Relaxed structures: P-3m1 SiTe2(0001) on F-43m ZnS(111)A

4 cells of SiTe2(0001) on 4 of ZnS(111)A, with [1-210] along [10-1]; the film is strained by +0.3% and +0.3% in the plane and −0.1% along its normal. The learned potential PET-MAD placed the film on the substrate, for up to three pairs of terminations. DFT then relaxed up to 6 Å on each side of the interface, with the rest of the substrate held and the rest of the film rigid, and the same atoms of each slab alone.

The interface (32 S, 8 Si, 16 Te and 32 Zn atoms), relaxed in r2SCAN+rVV10:
88
Lattice="7.595 0 0 -3.7975 6.5775 0 0 0 50.4" pbc="T T F"
Zn -0.002 6.574 7.413
S 3.798 4.388 8.146
S 1.969 1.057 8.231
S 5.622 1.058 8.223
S 0.003 4.468 8.243
Zn -0.002 2.191 8.814
Zn 3.796 2.352 9.126
Zn -2.036 5.405 9.131
Zn 2.04 5.409 9.129
S 0 2.194 11.221
S 3.797 2.2 11.424
S -1.904 5.479 11.43
S 1.905 5.481 11.427
Zn 0.001 0.033 12.141
Zn 3.798 0.003 12.147
Zn -1.873 3.274 12.139
Zn 1.873 3.276 12.139
S 0 0 14.466
S 3.798 0 14.466
S -1.899 3.289 14.466
S 1.899 3.289 14.466
Zn 1.899 1.096 15.241
Zn 5.696 1.096 15.241
Zn 0 4.385 15.241
Zn 3.797 4.385 15.241
S 1.899 1.096 17.566
S 5.696 1.096 17.566
S 0 4.385 17.566
S 3.797 4.385 17.566
Zn 0 2.192 18.342
Zn 3.797 2.192 18.342
Zn -1.899 5.481 18.342
Zn 1.899 5.481 18.342
S 0 2.192 20.667
S 3.797 2.192 20.667
S -1.899 5.481 20.667
S 1.899 5.481 20.667
Zn 0 0 21.442
Zn 3.798 0 21.442
Zn -1.899 3.289 21.442
Zn 1.899 3.289 21.442
S 0 0 23.768
S 3.798 0 23.768
S -1.899 3.289 23.768
S 1.899 3.289 23.768
Zn 1.899 1.096 24.543
Zn 5.696 1.096 24.543
Zn 0 4.385 24.543
Zn 3.797 4.385 24.543
S 1.895 1.091 26.858
S 5.704 1.091 26.858
S 0.001 4.383 26.878
S 3.799 4.39 26.858
Zn 3.799 2.19 27.581
Zn 0.002 2.18 27.682
Zn -1.906 5.484 27.683
Zn 1.91 5.484 27.682
S 3.801 2.189 29.938
S 0.003 2.04 29.998
S -2.029 5.555 29.998
S 2.032 5.553 29.998
Zn -1.794 3.345 30.273
Zn 1.806 3.341 30.279
Zn 0.002 6.457 30.273
Te 3.806 0.007 33.301
Te 1.918 3.278 33.298
Te 5.695 3.279 33.301
Te -3.787 6.572 33.257
Si -0.002 2.168 34.88
Si 3.797 2.194 34.914
Si -1.922 5.495 34.883
Si 1.919 5.496 34.881
Te 1.888 1.106 36.494
Te 5.683 1.105 36.494
Te -0.014 4.393 36.459
Te 3.784 4.39 36.494
Te -1.881 3.282 39.984
Te 1.916 3.282 39.984
Te -3.78 6.57 39.984
Te 0.017 6.57 39.984
Si 0.02 2.19 41.61
Si 3.817 2.19 41.61
Si -1.879 5.479 41.61
Si 1.918 5.479 41.61
Te 1.922 1.093 43.215
Te 5.72 1.093 43.215
Te 0.024 4.382 43.215
Te 3.821 4.382 43.215

The strained slab of P-3m1 SiTe2(0001) alone (8 Si and 16 Te atoms), relaxed in r2SCAN+rVV10:
24
Lattice="7.595 0 0 -3.7975 6.5775 0 0 0 23.04" pbc="T T F"
Te -1.884 3.278 6.534
Te 1.914 3.278 6.534
Te -3.783 6.567 6.534
Te 0.015 6.567 6.534
Si 0.002 2.189 8.135
Si 3.799 2.189 8.135
Si -1.897 5.478 8.135
Si 1.901 5.478 8.135
Te 1.889 1.1 9.739
Te 5.686 1.1 9.739
Te -0.01 4.388 9.739
Te 3.788 4.388 9.739
Te 3.793 0.004 13.157
Te 7.59 0.004 13.157
Te 1.894 3.292 13.157
Te 5.692 3.292 13.157
Si -0.002 2.201 14.782
Si 3.795 2.201 14.782
Si -1.901 5.489 14.782
Si 1.896 5.489 14.782
Te 1.9 1.103 16.388
Te 5.698 1.103 16.388
Te 0.002 4.392 16.388
Te 3.799 4.392 16.388

The interface (32 S, 8 Si, 16 Te and 32 Zn atoms), relaxed in r2SCAN+rVV10:
88
Lattice="7.595 0 0 -3.7975 6.5775 0 0 0 50.4" pbc="T T F"
S 1.9 1.062 7.631
S -0.032 4.409 7.634
S 3.834 4.409 7.632
Zn -1.897 5.488 8.506
Zn 0.385 2.419 8.566
Zn 3.415 2.419 8.563
Zn 1.9 5.043 8.564
S -0.017 2.185 10.829
S 3.81 2.186 10.828
S 1.898 5.5 10.828
S -1.898 5.483 10.851
Zn -1.901 3.311 11.608
Zn 1.896 3.291 11.62
Zn -3.78 6.568 11.608
Zn -0.018 6.57 11.607
S 0 0 13.937
S 3.798 0 13.937
S -1.899 3.289 13.937
S 1.899 3.289 13.937
Zn 1.899 1.096 14.712
Zn 5.696 1.096 14.712
Zn 0 4.385 14.712
Zn 3.797 4.385 14.712
S 1.899 1.096 17.037
S 5.696 1.096 17.037
S 0 4.385 17.037
S 3.797 4.385 17.037
Zn 0 2.192 17.813
Zn 3.797 2.192 17.813
Zn -1.899 5.481 17.813
Zn 1.899 5.481 17.813
S 0 2.192 20.138
S 3.797 2.192 20.138
S -1.899 5.481 20.138
S 1.899 5.481 20.138
Zn 0 0 20.913
Zn 3.798 0 20.913
Zn -1.899 3.289 20.913
Zn 1.899 3.289 20.913
S 0 0 23.239
S 3.798 0 23.239
S -1.899 3.289 23.239
S 1.899 3.289 23.239
Zn 1.899 1.096 24.014
Zn 5.696 1.096 24.014
Zn 0 4.385 24.014
Zn 3.797 4.385 24.014
S 1.9 1.098 26.345
S 5.697 1.096 26.333
S 0.001 4.387 26.334
S 3.797 4.388 26.335
Zn -0.006 2.198 27.109
Zn 3.805 2.198 27.11
Zn -1.898 5.476 27.111
Zn 1.898 5.483 27.102
S -0.024 2.209 29.431
S 3.824 2.209 29.434
S -1.898 5.459 29.435
S 1.894 5.485 29.43
Zn 3.795 0.006 30.204
Zn 7.593 0.002 30.194
Zn 1.9 3.289 30.193
Zn -1.897 3.293 30.282
S 1.895 1.113 32
Te -1.891 3.297 32.925
Te 1.911 3.498 32.966
Te 0.158 6.5 32.988
Te 3.634 6.483 32.963
Si -0.015 2.215 34.671
Si 3.811 2.223 34.657
Si -1.907 5.475 34.656
Si 1.871 5.511 34.982
Te 1.9 1.109 36.24
Te 3.844 4.372 36.242
Te 5.688 1.202 36.256
Te -0.085 4.36 36.256
Te -0.01 0.02 39.701
Te 3.788 0.02 39.701
Te -1.908 3.309 39.701
Te 1.889 3.309 39.701
Si -0.007 2.217 41.327
Si 3.79 2.217 41.327
Si -1.906 5.506 41.327
Si 1.891 5.506 41.327
Te 1.895 1.12 42.932
Te 5.693 1.12 42.932
Te -0.003 4.409 42.932
Te 3.794 4.409 42.932
